Relaxed structures: Immm Nb3B4(001) on Fm-3m Al(111)

8 cells of Nb3B4(001) on 12 of Al(111), with [1-20] along [2-31]; the film is strained by +2.0% and −2.8% in the plane and +0.2% along its normal. The learned potential PET-MAD placed the film on the substrate, for up to three pairs of terminations. DFT then relaxed up to 6 Å on each side of the interface, with the rest of the substrate held and the rest of the film rigid, and the same atoms of each slab alone.

The interface (72 Al, 64 B and 48 Nb atoms), relaxed in r2SCAN+rVV10:
184
Lattice="-1.4063 7.3076 0 -11.2508 0 0 0 0 40.32" pbc="T T F"
Al -9.846 0.803 7.169
Al -7.034 0.803 7.169
Al -4.221 0.803 7.169
Al -1.408 0.803 7.169
Al -11.253 3.239 7.169
Al -8.44 3.239 7.169
Al -5.627 3.239 7.169
Al -2.814 3.239 7.169
Al -9.846 5.675 7.169
Al -7.034 5.675 7.169
Al -4.221 5.675 7.169
Al -1.408 5.675 7.169
Al -11.249 1.62 9.488
Al -8.437 1.62 9.488
Al -5.624 1.62 9.488
Al -2.811 1.62 9.488
Al -9.843 4.056 9.488
Al -7.03 4.056 9.488
Al -4.217 4.056 9.488
Al -1.405 4.056 9.488
Al -11.249 6.492 9.488
Al -8.437 6.492 9.488
Al -5.624 6.492 9.488
Al -2.811 6.492 9.488
Al -8.438 0 11.784
Al -5.625 0 11.784
Al -2.813 0 11.784
Al 0 0 11.784
Al -9.844 2.436 11.784
Al -7.032 2.436 11.784
Al -4.219 2.436 11.784
Al -1.406 2.436 11.784
Al -11.251 4.872 11.784
Al -8.438 4.872 11.784
Al -5.625 4.872 11.784
Al -2.813 4.872 11.784
Al -9.844 0.812 14.081
Al -7.032 0.812 14.081
Al -4.219 0.812 14.081
Al -1.406 0.812 14.081
Al -11.251 3.248 14.081
Al -8.438 3.248 14.081
Al -5.625 3.248 14.081
Al -2.813 3.248 14.081
Al -9.844 5.684 14.081
Al -7.032 5.684 14.081
Al -4.219 5.684 14.081
Al -1.406 5.684 14.081
Al -2.805 1.666 16.291
Al -4.263 4.053 16.312
Al -5.707 6.407 16.339
Al -2.758 6.539 16.344
Al -1.308 4.046 16.371
Al -8.475 6.448 16.447
Al -5.642 1.519 16.51
Al -11.218 1.586 16.451
Al -8.473 1.581 16.543
Al -9.841 4.017 16.526
Al -7.04 3.973 16.474
Al -11.264 6.462 16.488
Al -4.348 7.306 18.33
Al -2.829 4.855 18.374
Al -1.514 2.392 18.587
Al -4.138 2.521 18.559
Al -8.27 4.956 18.696
Al -9.732 7.15 18.757
Al -6.989 2.629 18.88
Al -5.465 4.961 18.915
Al -9.805 2.004 19.138
Al -11.368 4.628 19.199
Al -5.493 0.372 19.251
Al -1.961 7.208 19.318
Nb -3.073 0.328 20.981
Nb -5.043 3.027 21.029
Nb -2.526 4.843 21.013
Nb -7.483 1.177 21.078
Nb -0.569 2.142 21.062
Nb -9.355 3.957 21.054
Nb -6.961 5.719 21.083
Nb -11.272 6.72 21.062
B -5.266 0.726 21.828
B -2.808 2.575 21.841
B -11.584 4.418 21.831
B -4.735 5.314 21.832
B -2.271 7.142 21.806
B -9.653 1.676 21.869
B -7.194 3.464 21.884
B -9.121 6.218 21.888
B -10.888 0.747 22.742
B -4.037 1.655 22.72
B -1.573 3.496 22.731
B -5.96 4.393 22.75
B -3.505 6.231 22.701
B -8.426 2.569 22.762
B -10.356 5.308 22.754
B -7.893 7.13 22.756
Nb -8.691 0.285 23.686
Nb -1.836 1.197 23.654
Nb -6.226 2.105 23.673
Nb -10.627 3.034 23.673
Nb -3.771 3.942 23.658
Nb -8.162 4.847 23.688
Nb -1.308 5.768 23.657
Nb -5.697 6.684 23.661
B -10.891 0.742 24.575
B -4.031 1.654 24.571
B -8.428 2.567 24.589
B -1.572 3.485 24.572
B -5.963 4.396 24.58
B -10.364 5.308 24.584
B -3.502 6.225 24.564
B -7.896 7.136 24.584
B -5.259 0.742 25.531
B -9.662 1.655 25.534
B -2.802 2.569 25.521
B -7.193 3.48 25.537
B -11.595 4.397 25.53
B -4.733 5.312 25.524
B -9.13 6.221 25.539
B -2.276 7.135 25.523
Nb -3.066 0.285 26.28
Nb -7.461 1.198 26.28
Nb -0.605 2.112 26.28
Nb -5 3.025 26.28
Nb -9.394 3.938 26.28
Nb -2.538 4.852 26.28
Nb -6.933 5.765 26.28
Nb -11.328 6.679 26.28
Nb -5.264 0.742 28.124
Nb -9.659 1.656 28.124
Nb -2.803 2.569 28.124
Nb -7.197 3.482 28.124
Nb -11.592 4.396 28.124
Nb -4.736 5.309 28.124
Nb -9.131 6.223 28.124
Nb -2.275 7.136 28.124
B -3.067 0.285 28.85
B -7.462 1.198 28.85
B -0.606 2.112 28.85
B -5.001 3.025 28.85
B -9.396 3.938 28.85
B -2.54 4.852 28.85
B -6.935 5.765 28.85
B -11.33 6.679 28.85
B -8.693 0.284 29.801
B -1.837 1.197 29.801
B -6.232 2.111 29.801
B -10.627 3.024 29.801
B -3.771 3.938 29.801
B -8.166 4.851 29.801
B -1.31 5.765 29.801
B -5.705 6.678 29.801
Nb -10.889 0.74 30.708
Nb -4.033 1.653 30.708
Nb -8.428 2.567 30.708
Nb -1.572 3.48 30.708
Nb -5.966 4.393 30.708
Nb -10.361 5.307 30.708
Nb -3.505 6.22 30.708
Nb -7.9 7.134 30.708
B -8.692 0.283 31.611
B -1.836 1.196 31.611
B -6.231 2.109 31.611
B -10.625 3.023 31.611
B -3.769 3.936 31.611
B -8.164 4.85 31.611
B -1.308 5.763 31.611
B -5.703 6.677 31.611
B -3.067 0.283 32.544
B -7.462 1.196 32.544
B -0.606 2.109 32.544
B -5.001 3.023 32.544
B -9.396 3.936 32.544
B -2.54 4.85 32.544
B -6.935 5.763 32.544
B -11.33 6.677 32.544
Nb -5.265 0.741 33.253
Nb -9.66 1.654 33.253
Nb -2.804 2.568 33.253
Nb -7.199 3.481 33.253
Nb -11.594 4.395 33.253
Nb -4.738 5.308 33.253
Nb -9.133 6.222 33.253
Nb -2.276 7.135 33.253

The strained slab of Immm Nb3B4(001) alone (64 B and 48 Nb atoms), relaxed in r2SCAN+rVV10:
112
Lattice="-1.4063 7.3076 0 -11.2508 0 0 0 0 25.6" pbc="T T F"
Nb -3.106 0.223 6.725
Nb -7.501 1.136 6.725
Nb -0.645 2.05 6.725
Nb -5.04 2.963 6.725
Nb -9.434 3.877 6.725
Nb -2.578 4.79 6.725
Nb -6.973 5.704 6.725
Nb -11.368 6.617 6.725
B -5.303 0.679 7.429
B -9.698 1.593 7.429
B -2.842 2.506 7.429
B -7.237 3.42 7.429
B -11.632 4.333 7.429
B -4.776 5.247 7.429
B -9.171 6.16 7.429
B -2.315 7.074 7.429
B -10.928 0.679 8.332
B -4.073 1.593 8.332
B -8.467 2.506 8.332
B -1.612 3.42 8.332
B -6.006 4.333 8.332
B -10.401 5.247 8.332
B -3.545 6.16 8.332
B -7.94 7.074 8.332
Nb -8.731 0.223 9.274
Nb -1.875 1.136 9.274
Nb -6.27 2.05 9.274
Nb -10.665 2.963 9.274
Nb -3.809 3.877 9.274
Nb -8.204 4.79 9.274
Nb -1.348 5.704 9.274
Nb -5.742 6.617 9.274
B -10.928 0.68 10.179
B -4.073 1.593 10.179
B -8.467 2.506 10.179
B -1.611 3.42 10.179
B -6.006 4.333 10.179
B -10.401 5.247 10.179
B -3.545 6.16 10.179
B -7.94 7.074 10.179
B -5.303 0.68 11.128
B -9.698 1.593 11.128
B -2.842 2.506 11.128
B -7.237 3.42 11.128
B -11.632 4.333 11.128
B -4.776 5.247 11.128
B -9.171 6.16 11.128
B -2.315 7.074 11.128
Nb -3.106 0.223 11.878
Nb -7.5 1.136 11.878
Nb -0.645 2.05 11.878
Nb -5.039 2.963 11.878
Nb -9.434 3.877 11.878
Nb -2.578 4.79 11.878
Nb -6.973 5.703 11.878
Nb -11.368 6.617 11.878
Nb -5.304 0.68 13.723
Nb -9.698 1.593 13.723
Nb -2.843 2.507 13.723
Nb -7.237 3.42 13.723
Nb -11.632 4.334 13.723
Nb -4.776 5.247 13.723
Nb -9.171 6.161 13.723
Nb -2.315 7.074 13.723
B -3.107 0.223 14.448
B -7.502 1.136 14.448
B -0.646 2.05 14.448
B -5.041 2.963 14.448
B -9.436 3.877 14.448
B -2.58 4.79 14.448
B -6.975 5.703 14.448
B -11.37 6.617 14.448
B -8.733 0.222 15.399
B -1.877 1.135 15.399
B -6.272 2.049 15.399
B -10.667 2.962 15.399
B -3.811 3.876 15.399
B -8.206 4.789 15.399
B -1.35 5.703 15.399
B -5.745 6.616 15.399
Nb -10.928 0.678 16.306
Nb -4.073 1.591 16.306
Nb -8.467 2.505 16.306
Nb -1.612 3.418 16.306
Nb -6.006 4.331 16.306
Nb -10.401 5.245 16.306
Nb -3.545 6.158 16.306
Nb -7.94 7.072 16.306
B -8.731 0.221 17.21
B -1.875 1.134 17.21
B -6.27 2.047 17.21
B -10.665 2.961 17.21
B -3.809 3.874 17.21
B -8.204 4.788 17.21
B -1.348 5.701 17.21
B -5.743 6.615 17.21
B -3.107 0.221 18.143
B -7.502 1.134 18.143
B -0.646 2.047 18.143
B -5.041 2.961 18.143
B -9.436 3.874 18.143
B -2.58 4.788 18.143
B -6.975 5.701 18.143
B -11.369 6.615 18.143
Nb -5.305 0.679 18.851
Nb -9.7 1.592 18.851
Nb -2.844 2.506 18.851
Nb -7.239 3.419 18.851
Nb -11.633 4.333 18.851
Nb -4.777 5.246 18.851
Nb -9.172 6.16 18.851
Nb -2.316 7.073 18.851
